Relaxed structures: Fm-3m PbTe(110) on R3m BaTiO3(11-20)

3 cells of PbTe(110) on 4 of BaTiO3(11-20), with [1-1-2] along [1-10-1]; the film is strained by +0.6% and +0.3% in the plane and −0.4% along its normal. The learned potential PET-MAD placed the film on the substrate, for up to three pairs of terminations. DFT then relaxed up to 6 Å on each side of the interface, with the rest of the substrate held and the rest of the film rigid, and the same atoms of each slab alone.

The interface (28 Ba, 84 O, 30 Pb, 30 Te and 28 Ti atoms), relaxed in r2SCAN+rVV10:
200
Lattice="8.0031 0 0 0.0307 11.3289 0 0 0 56" pbc="T T F"
O 1.975 4.232 7.003
O 5.977 4.232 7.003
O 1.99 9.896 7.003
O 5.992 9.896 7.003
Ba 3.998 5.642 8.035
Ba 7.999 5.642 8.035
Ba 4.013 11.307 8.035
Ba 8.014 11.307 8.035
O 3.96 2.667 8.178
O 7.962 2.667 8.178
O 3.976 8.331 8.178
O 7.977 8.331 8.178
Ti 2.004 3.031 8.258
Ti 6.006 3.031 8.258
Ti 2.02 8.695 8.258
Ti 6.021 8.695 8.258
O 1.957 1.244 9.519
O 5.959 1.244 9.519
O 1.973 6.909 9.519
O 5.974 6.909 9.519
O 1.97 4.158 9.67
O 5.972 4.158 9.67
O 1.986 9.822 9.67
O 5.987 9.822 9.67
Ti 2.058 0.079 10.977
Ti 6.06 0.079 10.977
Ba 4.006 2.823 11.033
Ba 8.008 2.823 11.033
O 3.941 5.612 10.98
O 7.942 5.612 10.98
Ti 2.073 5.744 10.977
Ti 6.075 5.744 10.977
Ba 4.021 8.488 11.033
Ba 8.023 8.488 11.033
O 3.956 11.277 10.98
O 7.958 11.277 10.98
O 1.961 1.338 12.398
O 5.963 1.338 12.398
O 1.969 4.17 12.433
O 5.971 4.17 12.433
O 1.977 7.002 12.398
O 5.978 7.002 12.398
O 1.984 9.834 12.433
O 5.986 9.834 12.433
O 3.941 2.771 13.829
O 7.943 2.771 13.829
Ti 2.047 2.886 13.829
Ti 6.048 2.886 13.829
Ba 4.014 5.661 13.829
Ba 8.016 5.661 13.829
O 3.957 8.436 13.829
O 7.958 8.436 13.829
Ti 2.062 8.551 13.829
Ti 6.064 8.551 13.829
Ba 4.03 11.325 13.829
Ba 8.031 11.325 13.829
O 1.969 4.17 15.225
O 5.971 4.17 15.225
O 1.984 9.834 15.225
O 5.986 9.834 15.225
O 1.961 1.338 15.26
O 5.963 1.338 15.26
O 1.977 7.002 15.26
O 5.978 7.002 15.26
Ti 2.039 0.054 16.656
Ti 6.041 0.054 16.656
Ba 4.007 2.829 16.656
Ba 8.008 2.829 16.656
O 3.949 5.604 16.656
O 7.95 5.604 16.656
Ti 2.054 5.718 16.656
Ti 6.056 5.718 16.656
Ba 4.022 8.493 16.656
Ba 8.024 8.493 16.656
O 3.964 11.268 16.656
O 7.966 11.268 16.656
O 1.961 1.338 18.052
O 5.963 1.338 18.052
O 1.969 4.17 18.087
O 5.971 4.17 18.087
O 1.977 7.002 18.052
O 5.978 7.002 18.052
O 1.984 9.834 18.087
O 5.986 9.834 18.087
O 3.941 2.771 19.483
O 7.943 2.771 19.483
Ti 2.047 2.886 19.483
Ti 6.048 2.886 19.483
Ba 4.014 5.661 19.483
Ba 8.016 5.661 19.483
O 3.957 8.436 19.483
O 7.958 8.436 19.483
Ti 2.062 8.551 19.483
Ti 6.064 8.551 19.483
Ba 4.03 11.325 19.483
Ba 8.031 11.325 19.483
O 5.985 9.829 20.845
O 1.961 1.335 20.914
O 1.965 4.147 20.89
O 5.968 4.169 20.866
O 1.977 7.019 20.928
O 5.975 7.005 20.939
O 1.982 9.868 20.872
O 5.953 1.358 20.951
Ti 2.08 0.01 22.247
Ba 8.023 8.458 22.248
Ba 0.016 2.822 22.313
Ba 3.994 2.809 22.336
O 3.946 5.587 22.31
O 7.932 5.597 22.32
Ti 6.05 5.698 22.303
Ba 4.014 8.454 22.272
O 3.943 11.267 22.298
O 7.95 11.3 22.332
Ti 6.051 0.084 22.353
Ti 2.065 5.658 22.381
O 5.989 9.813 23.607
O 1.97 9.862 23.641
O 1.985 1.339 23.713
O 5.958 4.136 23.666
O 5.912 1.249 23.82
O 1.985 4.257 23.809
O 5.936 6.86 23.79
O 1.988 6.956 23.752
O 7.985 8.266 24.973
Ti 2.011 8.64 24.976
Ti 6.06 8.619 24.97
Ti 2.018 2.547 25.124
O 7.948 2.789 25.087
Ti 6.033 3.02 25.116
Ba 7.992 5.597 25.124
O 3.941 8.38 25.051
O 3.955 2.765 25.195
Ba 3.956 5.64 25.176
Ba 7.999 11.296 25.196
Ba 4.071 11.232 25.53
O 6.128 9.709 26.308
O 1.84 9.758 26.342
O 5.884 4.269 26.37
O 1.98 1.407 26.468
Te 1.655 5.161 28.094
Te 6.679 1.275 28.209
Pb 4.267 3.276 28.256
Pb 6.608 7.312 28.409
Pb 1.504 10.902 28.435
Te 4.063 8.888 28.545
Pb 0.174 3.28 30.264
Te 5.546 5.186 30.398
Pb 2.776 6.982 30.51
Te 0.109 8.843 30.508
Pb 5.444 10.824 30.512
Te 2.855 1.446 30.575
Te 6.79 1.346 32.856
Pb 4.127 3.234 32.856
Te 1.465 5.122 32.856
Pb 6.805 7.011 32.856
Te 4.143 8.899 32.856
Pb 1.48 10.787 32.856
Te 2.788 1.346 35.149
Pb 0.126 3.234 35.149
Te 5.466 5.122 35.149
Pb 2.804 7.011 35.149
Te 0.141 8.899 35.149
Pb 5.482 10.787 35.149
Te 6.79 1.346 37.441
Pb 4.127 3.234 37.441
Te 1.465 5.122 37.441
Pb 6.805 7.011 37.441
Te 4.143 8.899 37.441
Pb 1.48 10.787 37.441
Te 2.788 1.346 39.733
Pb 0.126 3.234 39.733
Te 5.466 5.122 39.733
Pb 2.804 7.011 39.733
Te 0.141 8.899 39.733
Pb 5.482 10.787 39.733
Te 6.79 1.346 42.025
Pb 4.127 3.234 42.025
Te 1.465 5.122 42.025
Pb 6.805 7.011 42.025
Te 4.143 8.899 42.025
Pb 1.48 10.787 42.025
Te 2.788 1.346 44.317
Pb 0.126 3.234 44.317
Te 5.466 5.122 44.317
Pb 2.804 7.011 44.317
Te 0.141 8.899 44.317
Pb 5.482 10.787 44.317
Te 6.793 1.342 46.734
Te 1.468 5.118 46.734
Te 4.146 8.895 46.734
Pb 4.132 3.235 46.859
Pb 6.81 7.011 46.859
Pb 1.485 10.787 46.859
Pb 0.131 3.23 48.769
Pb 2.809 7.006 48.769
Pb 5.487 10.783 48.769
Te 2.788 1.345 48.946
Te 5.466 5.121 48.946
Te 0.141 8.897 48.946

The strained slab of Fm-3m PbTe(110) alone (30 Pb and 30 Te atoms), relaxed in r2SCAN+rVV10:
60
Lattice="8.0031 0 0 0.0307 11.3289 0 0 0 34.56" pbc="T T F"
Te 6.644 1.323 6.939
Te 1.319 5.092 6.925
Te 4.002 8.877 6.93
Pb 4.186 3.07 7.093
Pb 6.865 6.848 7.093
Pb 1.535 10.623 7.102
Pb 0.028 3.183 9.029
Pb 2.705 6.956 9.027
Pb 5.386 10.733 9.03
Te 2.678 1.301 9.138
Te 5.352 5.079 9.138
Te 0.029 8.855 9.138
Te 6.692 1.293 11.546
Pb 4.03 3.181 11.546
Te 1.367 5.069 11.546
Pb 6.708 6.958 11.546
Te 4.045 8.846 11.546
Pb 1.382 10.734 11.546
Te 2.691 1.293 13.838
Pb 0.028 3.181 13.838
Te 5.369 5.069 13.838
Pb 2.706 6.958 13.838
Te 0.043 8.846 13.838
Pb 5.384 10.734 13.838
Te 6.692 1.293 16.13
Pb 4.03 3.181 16.13
Te 1.367 5.069 16.13
Pb 6.708 6.958 16.13
Te 4.045 8.846 16.13
Pb 1.382 10.734 16.13
Te 2.691 1.293 18.422
Pb 0.028 3.181 18.422
Te 5.369 5.069 18.422
Pb 2.706 6.958 18.422
Te 0.043 8.846 18.422
Pb 5.384 10.734 18.422
Te 6.692 1.293 20.714
Pb 4.03 3.181 20.714
Te 1.367 5.069 20.714
Pb 6.708 6.958 20.714
Te 4.045 8.846 20.714
Pb 1.382 10.734 20.714
Te 2.691 1.293 23.007
Pb 0.028 3.181 23.007
Te 5.369 5.069 23.007
Pb 2.706 6.958 23.007
Te 0.043 8.846 23.007
Pb 5.384 10.734 23.007
Te 6.695 1.289 25.424
Te 1.37 5.065 25.424
Te 4.048 8.841 25.424
Pb 4.035 3.182 25.549
Pb 6.713 6.958 25.549
Pb 1.387 10.734 25.549
Pb 0.034 3.177 27.459
Pb 2.712 6.953 27.459
Pb 5.39 10.73 27.459
Te 2.69 1.292 27.635
Te 5.368 5.068 27.635
Te 0.043 8.844 27.635
